Relaxed structures: R-3c Al2O3(01-12) on Fm-3m K2SnCl6(100)

2 cells of Al2O3(01-12) on 1 of K2SnCl6(100), with [2-201] along [011]; the film is strained by +4.0% and −3.4% in the plane and +0.1% along its normal. The learned potential PET-MAD placed the film on the substrate, for up to three pairs of terminations. DFT then relaxed up to 6 Å on each side of the interface, with the rest of the substrate held and the rest of the film rigid, and the same atoms of each slab alone.

The interface (40 Al, 24 Cl, 8 K, 60 O and 4 Sn atoms), relaxed in r2SCAN+rVV10:
136
Lattice="6.9867 0 0 0 6.9867 0 0 0 50.4" pbc="T T F"
Cl 3.451 3.485 6.538
K 3.434 0.003 7.121
Cl 5.215 1.758 9.008
Sn 3.499 3.489 8.992
Cl 5.213 5.22 9.003
Cl 1.774 1.766 9.07
Cl 1.776 5.216 9.065
Cl 3.533 3.496 11.44
K 0.007 3.494 11.486
Cl 6.978 6.986 11.549
K 3.5 6.986 11.579
Sn 0 0 13.991
Cl 1.723 1.723 13.991
Cl 5.264 1.723 13.991
Cl 1.723 5.264 13.991
Cl 5.264 5.264 13.991
Cl 0 0 16.428
K 3.493 0 16.461
K 0 3.493 16.461
Cl 3.493 3.493 16.495
Cl 1.77 1.77 18.931
Cl 5.216 1.77 18.931
Sn 3.493 3.493 18.931
Cl 1.77 5.216 18.931
Cl 5.216 5.216 18.931
K 3.782 0.164 21.282
K 0.17 3.766 21.35
Cl 3.407 3.417 21.366
Cl 1.473 6.209 22.981
Cl 5.947 1.622 23.193
Cl 5.245 5.296 23.23
Sn 6.709 6.73 24.674
K 4.041 3.197 25.437
Cl 1.276 1.33 25.688
Cl 0.263 4.641 25.78
Cl 4.576 0.111 25.873
O 5.534 2.653 27.899
O 3.185 3.774 27.878
O 2.074 6.132 27.944
O 6.672 0.232 27.964
Al 1.36 0.775 28.261
Al 5.034 0.943 28.274
Al 1.526 4.475 28.294
Al 4.855 4.284 28.401
O 3.274 1.176 28.804
O 1.158 2.547 28.804
O 6.754 4.649 28.882
O 4.643 6.029 28.874
Al 2.966 2.812 29.598
Al 6.494 2.808 29.605
Al 2.976 6.33 29.607
Al 6.489 6.33 29.624
O 5.737 1.123 30.046
O 2.251 4.596 30.037
O 1.21 0.084 30.051
O 4.679 3.54 30.064
O 2.401 2.346 31.324
O 6.953 3.398 31.328
O 5.9 5.842 31.336
O 3.461 6.901 31.328
Al 1.694 0.635 31.716
Al 5.173 0.624 31.713
Al 1.683 4.113 31.709
Al 5.188 4.125 31.719
O 0.032 0.912 32.431
O 4.896 2.283 32.434
O 3.525 4.405 32.428
O 1.404 5.774 32.426
Al 3.235 2.562 33.123
Al 6.737 2.574 33.122
Al 3.244 6.067 33.122
Al 6.728 6.056 33.123
O 2.521 0.846 33.473
O 1.469 3.289 33.472
O 6.014 4.339 33.473
O 4.963 6.783 33.472
O 6.143 2.104 34.822
O 3.704 3.156 34.823
O 2.65 5.598 34.822
O 0.21 6.649 34.823
Al 1.931 0.376 35.173
Al 5.431 0.385 35.173
Al 1.938 3.878 35.173
Al 5.424 3.869 35.173
O 3.77 0.67 35.884
O 1.643 2.039 35.883
O 0.277 4.164 35.884
O 5.137 5.532 35.883
Al 3.485 2.333 36.596
Al 6.969 2.322 36.598
Al 3.476 5.815 36.598
Al 6.978 5.826 36.596
O 6.255 0.605 36.947
O 5.203 3.048 36.946
O 2.761 4.098 36.947
O 1.71 6.542 36.946
O 2.891 1.864 38.296
O 0.451 2.915 38.297
O 6.384 5.357 38.296
O 3.945 6.408 38.297
Al 2.178 0.144 38.647
Al 5.665 0.135 38.647
Al 2.171 3.629 38.647
Al 5.672 3.637 38.647
O 0.518 0.43 39.359
O 5.377 1.798 39.357
O 4.011 3.923 39.359
O 1.884 5.292 39.357
Al 0.234 2.091 40.067
Al 3.717 2.08 40.067
Al 0.224 5.573 40.067
Al 3.727 5.585 40.067
O 3.008 0.368 40.451
O 1.948 2.8 40.45
O 6.501 3.861 40.451
O 5.441 6.294 40.45
O 6.655 1.593 41.725
O 4.214 2.646 41.724
O 3.162 5.087 41.725
O 0.72 6.139 41.724
Al 2.415 3.372 42.178
Al 5.928 3.392 42.177
Al 2.435 6.886 42.177
Al 5.909 6.866 42.178
O 4.259 0.179 42.961
O 2.135 1.549 42.962
O 0.765 3.672 42.961
O 5.628 5.043 42.962
Al 0.366 1.727 43.453
Al 4.081 1.948 43.451
Al 3.859 5.22 43.453
Al 0.588 5.441 43.451
O 6.855 0.061 43.856
O 5.747 2.448 43.854
O 3.361 3.554 43.856
O 2.254 5.941 43.854

The strained slab of R-3c Al2O3(01-12) alone (40 Al and 60 O atoms), relaxed in r2SCAN+rVV10:
100
Lattice="6.9867 0 0 0 6.9867 0 0 0 30.24" pbc="T T F"
O 6.639 0.265 7.157
O 5.532 2.651 7.157
O 3.146 3.758 7.157
O 2.038 6.144 7.157
Al 1.319 0.766 7.556
Al 5.03 0.984 7.556
Al 4.812 4.26 7.556
Al 1.537 4.478 7.556
O 3.261 1.164 8.052
O 1.139 2.535 8.052
O 6.755 4.658 8.052
O 4.632 6.028 8.052
Al 2.962 2.818 8.829
Al 6.472 2.834 8.829
Al 2.978 6.328 8.829
Al 6.456 6.312 8.829
O 1.182 0.07 9.285
O 5.726 1.121 9.285
O 4.675 3.563 9.284
O 2.234 4.615 9.285
O 2.39 2.347 10.552
O 6.943 3.407 10.552
O 5.883 5.84 10.552
O 3.45 6.9 10.552
Al 1.68 0.633 10.945
Al 5.164 0.623 10.945
Al 1.671 4.117 10.945
Al 5.173 4.127 10.945
O 0.019 0.912 11.66
O 4.884 2.285 11.659
O 3.513 4.406 11.659
O 1.391 5.778 11.659
Al 6.725 2.575 12.35
Al 3.232 6.068 12.35
Al 3.222 2.563 12.351
Al 6.716 6.057 12.351
O 2.508 0.846 12.701
O 1.456 3.29 12.7
O 6.002 4.34 12.701
O 4.95 6.783 12.7
O 6.131 2.105 14.05
O 3.691 3.156 14.051
O 2.637 5.599 14.05
O 0.198 6.65 14.051
Al 1.918 0.377 14.401
Al 5.418 0.386 14.401
Al 1.925 3.879 14.401
Al 5.412 3.87 14.401
O 3.758 0.671 15.112
O 1.631 2.04 15.111
O 0.264 4.165 15.112
O 5.124 5.533 15.111
Al 3.472 2.334 15.824
Al 6.956 2.323 15.825
Al 3.463 5.816 15.825
Al 6.966 5.827 15.824
O 6.242 0.606 16.175
O 5.191 3.049 16.174
O 2.749 4.099 16.175
O 1.697 6.543 16.174
O 2.878 1.865 17.524
O 0.439 2.916 17.525
O 6.371 5.358 17.524
O 3.932 6.409 17.525
Al 2.166 0.145 17.875
Al 5.652 0.136 17.875
Al 2.159 3.63 17.875
Al 5.659 3.638 17.875
O 0.505 0.431 18.586
O 5.365 1.799 18.585
O 3.998 3.924 18.586
O 1.871 5.292 18.585
Al 0.221 2.092 19.294
Al 3.704 2.081 19.294
Al 0.211 5.574 19.294
Al 3.715 5.585 19.294
O 2.995 0.369 19.679
O 1.935 2.801 19.678
O 6.488 3.862 19.679
O 5.429 6.294 19.678
O 6.642 1.594 20.953
O 4.201 2.647 20.952
O 3.149 5.088 20.953
O 0.708 6.14 20.952
Al 2.403 3.373 21.406
Al 5.916 3.393 21.405
Al 2.422 6.887 21.405
Al 5.896 6.867 21.406
O 4.246 0.18 22.189
O 2.122 1.55 22.19
O 0.753 3.673 22.189
O 5.616 5.043 22.19
Al 0.353 1.728 22.68
Al 4.068 1.949 22.679
Al 3.847 5.221 22.68
Al 0.575 5.442 22.679
O 6.842 0.062 23.084
O 5.734 2.449 23.082
O 3.349 3.555 23.084
O 2.241 5.942 23.082
